Relaxed point defects in TiFePt2 (Pmmn)

Each is one defect in a periodic cell, named by the atoms that it adds and removes. Nearby atoms may have rearranged, and its site needn't be the most stable one. Unless it was free, the lattice is the bulk crystal's, which may come from another functional.

One Fe vacancy (Fe15Pt32Ti16, net moment 43.9 μB), relaxed in r2SCAN:
63
Lattice="9.0623 -5.431 0 18.1245 0 0 -9.0623 10.8621 9.4746" pbc="T T T"
Ti 19.257 -4.126 0.841
Ti 10.195 -4.021 0.841
Ti 14.726 -4.073 0.853
Ti 23.788 -4.073 0.853
Fe 5.638 -1.358 0.878
Fe 14.752 -1.358 0.878
Fe 19.257 -1.358 0.865
Pt 7.928 -2.706 1.466
Pt 12.462 -2.706 1.466
Pt 16.999 -2.717 1.481
Pt 21.516 -2.717 1.481
Pt 3.391 0.002 1.481
Pt 7.928 -0.009 1.466
Pt 12.462 -0.009 1.466
Pt 16.999 0.002 1.481
Pt 10.195 -0.016 3.232
Pt 19.257 0.006 3.224
Pt 1.133 2.732 3.232
Pt 10.195 2.709 3.224
Pt 5.655 0 3.254
Pt 14.735 0 3.254
Pt 5.673 2.715 3.254
Pt 14.717 2.715 3.254
Fe 3.39 1.356 3.836
Fe 7.937 1.359 3.836
Fe 12.453 1.359 3.836
Fe 17 1.356 3.836
Ti -1.135 4.073 3.885
Ti 3.401 4.073 3.885
Ti 7.936 4.073 3.882
Ti 12.455 4.073 3.882
Ti 10.195 1.354 5.542
Ti 19.257 1.361 5.542
Ti 5.664 1.358 5.585
Ti 14.726 1.358 5.585
Fe 5.649 4.073 5.644
Fe 10.195 4.073 5.61
Fe 14.741 4.073 5.644
Fe 1.133 4.073 5.651
Pt 3.398 2.717 6.223
Pt 7.92 2.721 6.206
Pt 12.471 2.721 6.206
Pt 16.992 2.717 6.223
Pt -1.132 5.43 6.223
Pt 3.398 5.43 6.223
Pt 7.92 5.425 6.206
Pt 12.471 5.425 6.206
Pt 10.195 5.447 7.939
Pt 1.133 8.131 7.939
Pt 1.133 5.435 7.99
Pt 5.688 5.43 7.998
Pt 14.702 5.43 7.998
Pt -3.374 8.147 7.998
Pt 5.639 8.147 7.998
Pt 10.195 8.143 7.99
Fe -1.131 6.782 8.569
Fe 3.397 6.782 8.569
Fe 7.931 6.796 8.569
Fe 12.459 6.796 8.569
Ti -5.654 9.504 8.632
Ti 7.919 9.504 8.632
Ti -1.035 9.504 8.686
Ti 3.3 9.504 8.686
